Relaxed crystal structures

RuOsTe4 (P21/c), relaxed in r2SCAN+rVV10:
{"group": "P2_1/c", "cell": {"a": 6.418, "b": 6.418, "c": 6.418, "beta": 90.1}, "sites": [["Ru", "2a", 0, 0, 0], ["Os", "2d", 0.5, 0, 0.5], ["Te", "4e", 0.373, 0.3732, 0.3727], ["Te", "4e", 0.1269, 0.6272, 0.8734]]}

HfRuTe (F-43m), relaxed in r2SCAN+rVV10:
{"group": "F-43m", "cell": {"a": 6.242}, "sites": [["Hf", "4a", 0, 0, 0], ["Ru", "4c", 0.25, 0.25, 0.25], ["Te", "4b", 0.5, 0.5, 0.5]]}

RuOsTe4 (P2/m), relaxed in r2SCAN+rVV10:
{"group": "P2/m", "cell": {"a": 5.303, "b": 4.042, "c": 6.418, "beta": 90.03}, "sites": [["Ru", "1a", 0, 0, 0], ["Os", "1h", 0.5, 0.5, 0.5], ["Te", "2m", 0.2209, 0, 0.3668], ["Te", "2n", 0.7207, 0.5, 0.133]]}

RuOs2Te6 (Pbca), relaxed in r2SCAN+rVV10:
{"group": "Pbca", "cell": {"a": 6.418, "b": 6.418, "c": 19.256}, "sites": [["Ru", "4a", 0, 0, 0], ["Os", "8c", 0.0001, 0.001, 0.3333], ["Te", "8c", 0.1272, 0.6262, 0.709], ["Te", "8c", 0.1272, 0.6269, 0.0424], ["Te", "8c", 0.1268, 0.6282, 0.3758]]}

RuOsTe4 (P21212), relaxed in r2SCAN+rVV10:
{"group": "P2_12_12", "cell": {"a": 5.304, "b": 6.418, "c": 8.082}, "sites": [["Ru", "2a", 0, 0, 0.1248], ["Os", "2a", 0, 0, 0.6251], ["Te", "4c", 0.2206, 0.3667, 0.1247], ["Te", "4c", 0.2211, 0.367, 0.6254]]}

RuOsTe4 (P212121), relaxed in r2SCAN+rVV10:
{"group": "P2_12_12_1", "cell": {"a": 6.422, "b": 6.515, "c": 12.893}, "sites": [["Ru", "4a", 0, 0.1736, 0.1286], ["Os", "4a", 0.0003, 0.8267, 0.8716], ["Te", "4a", 0.3667, 0.3123, 0.0648], ["Te", "4a", 0.6331, 0.6862, 0.9342], ["Te", "4a", 0.6269, 0.0489, 0.1851], ["Te", "4a", 0.3731, 0.9514, 0.8146]]}
